Relaxed structures: I4/mmm Na2HgO2(110) on I-42d CuInS2(110)

3 cells of Na2HgO2(110) on 2 of CuInS2(110), with [1-11] along [1-11]; the film is strained by −4.0% and −4.9% in the plane and +3.0% along its normal. The learned potential PET-MAD placed the film on the substrate, for up to three pairs of terminations. DFT then relaxed up to 6 Å on each side of the interface, with the rest of the substrate held and the rest of the film rigid, and the same atoms of each slab alone.

The interface (24 Cu, 24 Hg, 24 In, 48 Na, 48 O and 48 S atoms), relaxed in r2SCAN+rVV10:
216
Lattice="6.7768 0 0 2.1414 12.7362 0 0 0 56" pbc="T T F"
S 1.046 3.769 7.107
S 5.505 10.137 7.107
S 5.702 0.843 7.231
S 3.384 7.211 7.231
In 1.35 5.997 7.839
In 5.809 12.365 7.839
Cu 5.923 2.984 7.907
Cu 3.605 9.352 7.907
Cu 2.058 3.312 9.089
Cu 6.517 9.68 9.089
S 4.342 3.916 9.176
S 2.024 10.284 9.176
In 0.067 0.03 9.256
In 4.526 6.399 9.256
S 2.329 0.976 9.396
S 6.788 7.344 9.396
S 1.138 4.064 11.082
S 5.597 10.432 11.082
Cu 3.407 -0.001 11.191
In 5.593 3.179 11.191
Cu 1.089 6.367 11.191
In 3.276 9.547 11.191
S 5.591 0.704 11.316
S 3.273 7.072 11.316
S 2.187 0.704 13.028
S 6.646 7.072 13.028
Cu 0 0 13.14
In 2.23 3.184 13.14
Cu 4.459 6.368 13.14
In 6.689 9.552 13.14
S 4.546 4.072 13.253
S 2.228 10.441 13.253
S 5.705 0.888 14.971
S 3.387 7.257 14.971
In 3.388 0 15.084
Cu 5.618 3.184 15.084
In 1.071 6.368 15.084
Cu 3.3 9.552 15.084
S 1.028 3.888 15.197
S 5.487 10.256 15.197
S 4.416 3.888 16.915
S 2.099 10.256 16.915
In 0 0 17.027
Cu 2.23 3.184 17.027
In 4.459 6.368 17.027
Cu 6.689 9.552 17.027
S 2.316 0.888 17.14
S 6.775 7.257 17.14
S 1.157 4.072 18.858
S 5.617 10.441 18.858
Cu 3.388 0 18.971
In 5.618 3.184 18.971
Cu 1.071 6.368 18.971
In 3.3 9.552 18.971
S 5.575 0.704 19.084
S 3.257 7.072 19.084
S 2.187 0.704 20.802
S 6.646 7.072 20.802
Cu 0 0 20.915
In 2.23 3.184 20.915
Cu 4.459 6.368 20.915
In 6.689 9.552 20.915
S 4.546 4.072 21.027
S 2.228 10.441 21.027
S 5.705 0.888 22.745
S 3.387 7.257 22.745
In 3.388 0 22.858
Cu 5.618 3.184 22.858
In 1.071 6.368 22.858
Cu 3.3 9.552 22.858
S 1.028 3.888 22.971
S 5.487 10.256 22.971
S 4.435 3.887 24.704
S 2.073 10.245 24.659
Cu 2.221 3.25 24.845
In 4.438 6.367 24.816
Cu 6.688 9.482 24.772
In 2.139 12.724 24.786
S 2.286 0.936 24.875
S 6.775 7.204 24.947
S 5.582 10.429 26.545
In 5.695 3.207 26.743
In 3.284 9.522 26.696
Cu 5.446 12.699 26.669
S 5.487 0.727 26.794
S 1.225 4.102 26.753
Cu 7.69 6.413 26.936
S 3.179 7.051 26.872
Cu 2.421 12.622 28.084
Cu 4.792 6.245 28.195
S 2.303 0.513 28.628
In 2.437 2.944 28.61
In 6.639 9.606 28.613
S 2.211 10.463 28.72
S 4.662 4.06 28.823
S 6.684 7.181 28.824
O 6.088 10.549 30.457
O 1.944 2.971 30.676
Hg 6.995 2.006 31.012
Na 3.289 0.377 31.122
Hg 4.221 10.176 31.117
Na 8.027 11.661 31.255
O 5.323 1.147 31.566
Na 4.097 3.258 31.605
Na 1.601 4.921 31.651
Hg 5.535 6.181 31.704
O 3.697 5.501 31.751
Na 2.665 7.503 31.751
Na 7.1 8.988 31.809
O 7.368 6.831 31.963
O 2.493 9.838 31.988
O 2.801 0.353 33.444
Hg 3.111 12.439 33.781
Na 4.913 1.058 33.876
Hg 6.205 3.893 34.035
O 4.36 3.237 34.065
O 1.276 4.525 34.058
Na 3.357 5.309 34.093
Hg 4.699 8.265 34.111
O 6.506 9.029 34.067
Na 2.311 2.528 34.185
Na 7.565 6.856 34.196
O 2.895 7.527 34.226
Na 1.874 9.593 34.198
Na 6.002 11.188 34.222
O 8.088 11.812 34.182
Na 3.047 0.518 36.561
O 5.151 1.081 36.565
Hg 6.957 1.833 36.564
O 1.989 2.575 36.557
Na 4.092 3.139 36.564
Na 1.502 4.763 36.561
O 3.606 5.327 36.565
Hg 5.412 6.078 36.564
O 7.221 6.821 36.557
Na 2.547 7.385 36.564
Na 6.733 9.009 36.561
O 2.061 9.572 36.565
Hg 3.866 10.324 36.564
O 5.676 11.066 36.557
Na 7.779 11.63 36.564
O 2.762 0.453 38.998
Na 4.865 1.017 39.004
Na 2.274 2.641 39.002
O 4.379 3.204 39.006
Hg 6.184 3.956 39.004
O 1.216 4.698 38.998
Na 3.32 5.262 39.004
Na 7.506 6.886 39.002
O 2.833 7.449 39.006
Hg 4.639 8.201 39.004
O 6.448 8.944 38.998
Na 1.774 9.507 39.004
Na 5.961 11.131 39.002
O 8.065 11.695 39.006
Hg 3.094 12.446 39.004
Na 3.047 0.518 41.442
O 5.151 1.081 41.446
Hg 6.957 1.833 41.444
O 1.989 2.575 41.438
Na 4.092 3.139 41.444
Na 1.502 4.763 41.442
O 3.606 5.327 41.446
Hg 5.412 6.078 41.444
O 7.221 6.821 41.438
Na 2.547 7.385 41.444
Na 6.733 9.009 41.442
O 2.061 9.572 41.446
Hg 3.866 10.324 41.444
O 5.676 11.066 41.438
Na 7.779 11.63 41.444
O 2.762 0.453 43.879
Na 4.865 1.017 43.885
Na 2.274 2.641 43.882
O 4.379 3.204 43.886
Hg 6.184 3.956 43.885
O 1.216 4.698 43.879
Na 3.32 5.262 43.885
Na 7.506 6.886 43.882
O 2.833 7.449 43.886
Hg 4.639 8.201 43.885
O 6.448 8.944 43.879
Na 1.774 9.507 43.885
Na 5.961 11.131 43.882
O 8.065 11.695 43.886
Hg 3.094 12.446 43.885
Na 3.043 0.475 46.317
O 5.121 1.147 46.324
Hg 6.953 1.829 46.332
O 2.009 2.509 46.315
Na 4.087 3.181 46.321
Na 1.498 4.72 46.317
O 3.576 5.392 46.324
Hg 5.408 6.074 46.332
O 7.241 6.754 46.315
Na 2.541 7.426 46.321
Na 6.729 8.966 46.317
O 2.03 9.638 46.324
Hg 3.863 10.319 46.332
O 5.695 10.999 46.315
Na 7.773 11.672 46.321
Na 4.82 1.067 48.721
Na 2.301 2.587 48.717
Na 3.275 5.313 48.721
Na 7.532 6.833 48.717
Na 1.73 9.558 48.721
Na 5.987 11.078 48.717
O 2.774 0.357 48.799
O 4.344 3.294 48.812
O 1.228 4.603 48.799
O 2.799 7.54 48.812
O 6.46 8.848 48.799
O 8.031 11.785 48.812
Hg 6.174 3.951 48.898
Hg 4.629 8.197 48.898
Hg 3.084 12.442 48.898

The strained slab of I4/mmm Na2HgO2(110) alone (24 Hg, 48 Na and 48 O atoms), relaxed in r2SCAN+rVV10:
120
Lattice="6.7768 0 0 2.1414 12.7362 0 0 0 30.72" pbc="T T F"
Hg 6.99 1.837 6.717
Hg 5.445 6.082 6.717
Hg 3.9 10.328 6.717
Na 3.111 0.474 6.846
O 5.161 1.183 6.777
O 2.042 2.491 6.778
Na 4.092 3.2 6.847
Na 1.566 4.72 6.846
O 3.616 5.429 6.777
O 7.274 6.736 6.778
Na 2.547 7.446 6.847
Na 6.798 8.965 6.846
O 2.07 9.674 6.777
O 5.729 10.982 6.778
Na 7.779 11.691 6.847
Hg 6.219 3.961 9.25
Hg 4.674 8.206 9.25
Hg 3.129 12.451 9.25
O 2.816 0.394 9.251
Na 4.901 1.069 9.255
Na 2.306 2.605 9.253
O 4.391 3.281 9.253
O 1.27 4.639 9.251
Na 3.356 5.315 9.255
Na 7.537 6.851 9.253
O 2.846 7.527 9.253
O 6.502 8.884 9.251
Na 1.81 9.56 9.255
Na 5.992 11.096 9.253
O 8.078 11.772 9.253
Na 3.081 0.526 11.698
O 5.185 1.09 11.702
Hg 6.991 1.841 11.7
O 2.023 2.584 11.694
Na 4.126 3.147 11.7
Na 1.536 4.771 11.698
O 3.64 5.335 11.702
Hg 5.446 6.087 11.7
O 7.255 6.829 11.694
Na 2.581 7.393 11.7
Na 6.767 9.017 11.698
O 2.095 9.58 11.702
Hg 3.901 10.332 11.7
O 5.71 11.075 11.694
Na 7.813 11.638 11.7
O 2.796 0.461 14.134
Na 4.899 1.025 14.14
Na 2.308 2.649 14.138
O 4.413 3.212 14.142
Hg 6.218 3.964 14.14
O 1.251 4.706 14.134
Na 3.354 5.27 14.14
Na 7.54 6.894 14.138
O 2.868 7.458 14.142
Hg 4.673 8.209 14.14
O 6.482 8.952 14.134
Na 1.808 9.516 14.14
Na 5.995 11.14 14.138
O 8.099 11.703 14.142
Hg 3.128 12.455 14.14
Na 3.081 0.526 16.578
O 5.185 1.09 16.582
Hg 6.991 1.841 16.581
O 2.023 2.584 16.575
Na 4.126 3.147 16.581
Na 1.536 4.771 16.578
O 3.64 5.335 16.582
Hg 5.446 6.087 16.581
O 7.255 6.829 16.575
Na 2.581 7.393 16.581
Na 6.767 9.017 16.578
O 2.095 9.58 16.582
Hg 3.901 10.332 16.581
O 5.71 11.075 16.575
Na 7.813 11.638 16.581
O 2.796 0.461 19.015
Na 4.899 1.025 19.021
Na 2.308 2.649 19.019
O 4.413 3.212 19.023
Hg 6.218 3.964 19.021
O 1.251 4.706 19.015
Na 3.354 5.27 19.021
Na 7.54 6.894 19.019
O 2.868 7.458 19.023
Hg 4.673 8.209 19.021
O 6.482 8.952 19.015
Na 1.808 9.516 19.021
Na 5.995 11.14 19.019
O 8.099 11.703 19.023
Hg 3.128 12.455 19.021
Na 3.077 0.483 21.453
O 5.155 1.155 21.46
Hg 6.987 1.837 21.468
O 2.043 2.517 21.452
Na 4.121 3.189 21.458
Na 1.532 4.729 21.453
O 3.61 5.401 21.46
Hg 5.442 6.082 21.468
O 7.275 6.762 21.452
Na 2.576 7.435 21.458
Na 6.764 8.974 21.453
O 2.065 9.646 21.46
Hg 3.897 10.328 21.468
O 5.729 11.008 21.452
Na 7.807 11.68 21.458
O 2.808 0.366 23.936
Na 4.854 1.075 23.857
Na 2.335 2.596 23.853
O 4.379 3.303 23.948
O 1.263 4.611 23.936
Na 3.309 5.321 23.857
Na 7.566 6.841 23.853
O 2.833 7.548 23.948
O 6.494 8.856 23.936
Na 1.764 9.566 23.857
Na 6.021 11.087 23.853
O 8.065 11.793 23.948
Hg 6.208 3.96 24.034
Hg 4.663 8.205 24.034
Hg 3.118 12.45 24.034
